Relaxed structures: La on InP(110)

The contact is strained to fit the semiconductor's face, in one or more orientations, and the learned potential PET-MAD chose the terminations. DFT then relaxed each cell, with the semiconductor's middle held.

A periodic cell with two interfaces (In33La29P39), relaxed in r2SCAN:
101
Lattice="4.1745 5.9036 0 -8.349 5.9036 0 -1.2975 -1.1195 38.0561" pbc="T T T"
P -2.087 1.476 1.044
In -8.349 5.904 1.044
In -4.174 5.904 1.044
In 0 5.904 1.044
P -6.262 7.38 1.044
P -2.087 7.38 1.044
In -2.087 2.952 3.131
P -4.175 4.428 3.131
P 0 4.428 3.131
In -6.262 8.855 3.131
In -2.087 8.855 3.131
P -4.175 10.331 3.131
P -2.087 1.476 5.218
In -8.349 5.904 5.218
In -4.175 5.904 5.218
In 0 5.904 5.218
P -6.262 7.38 5.218
P -2.087 7.38 5.218
In -2.026 3.038 7.259
P -4.232 4.323 7.306
P -4.305 10.354 7.3
P -0.088 4.658 7.4
In -2.185 8.71 7.385
In -6.289 8.574 7.508
In -4.326 6.596 8.791
La 1.935 5.432 9.315
In -1.377 6.441 9.269
In -3.13 10.349 9.661
P -1.359 2.277 9.782
La -3.99 3.673 10.421
La -6.868 7.651 10.693
P -4.058 6.627 11.543
In -1.544 1.244 12.17
P 1.493 4.43 12.218
La -1.114 5.904 12.609
La -4.018 9.369 12.639
P -1.188 8.84 12.934
In -2.966 3.055 13.987
La -5.03 5.705 14.051
La 0.532 2.604 14.569
La 2.339 5.707 15.024
P -4.968 8.59 15.435
La -1.866 8.049 15.605
P -0.383 5.37 15.721
P -7.4 5.844 15.835
La -2.543 4.136 17.085
La -5.242 6.6 17.598
La -3.521 9.653 17.87
La 1.27 3.995 18.046
La -0.047 7.019 18.226
La -0.557 1.095 18.313
La -2.937 7.085 20.245
La -5.062 4.081 20.515
La -1.411 3.692 21.014
La -4.756 10.612 21.236
La -6.498 7.8 21.27
La 0.147 6.543 22.128
P -6.54 5.429 22.698
P -3.454 3.232 22.999
La -3.728 6.114 23.495
P -4.837 8.931 23.649
In 0.847 3.856 23.86
La -0.692 0.143 24.006
La -6.027 3.198 24.447
P -1.063 6.189 24.943
La -2.026 3.466 25.586
La -6.119 7.854 26.088
P -4.899 5.175 26.248
P -0.64 1.075 26.752
In -2.801 6.836 26.933
La 0.792 5.781 27.277
La -7.53 4.718 27.893
In -4.234 3.195 28.112
P -1.778 4.688 28.285
P -6.18 9.324 28.606
La -0.646 2.277 29.346
In -3.764 8.057 29.474
In -5.567 4.311 30.524
P 0.86 6.568 30.553
P -7.534 6.089 30.658
In 2.721 4.791 30.784
In -1.34 5.254 30.855
P -3.694 6.098 31.019
In -3.385 1.832 32.838
In 0.79 1.832 32.838
P -5.472 3.308 32.838
P -1.298 3.308 32.838
In -3.385 7.736 32.838
P -5.472 9.212 32.838
In -5.472 4.784 34.925
In -1.298 4.784 34.925
In 2.877 4.784 34.925
P -7.559 6.26 34.925
P -3.385 6.26 34.925
P 0.79 6.26 34.925
In -3.385 1.832 37.013
In 0.79 1.832 37.013
P -5.472 3.308 37.013
P -1.298 3.308 37.013
In -3.385 7.736 37.013
P -5.472 9.212 37.013
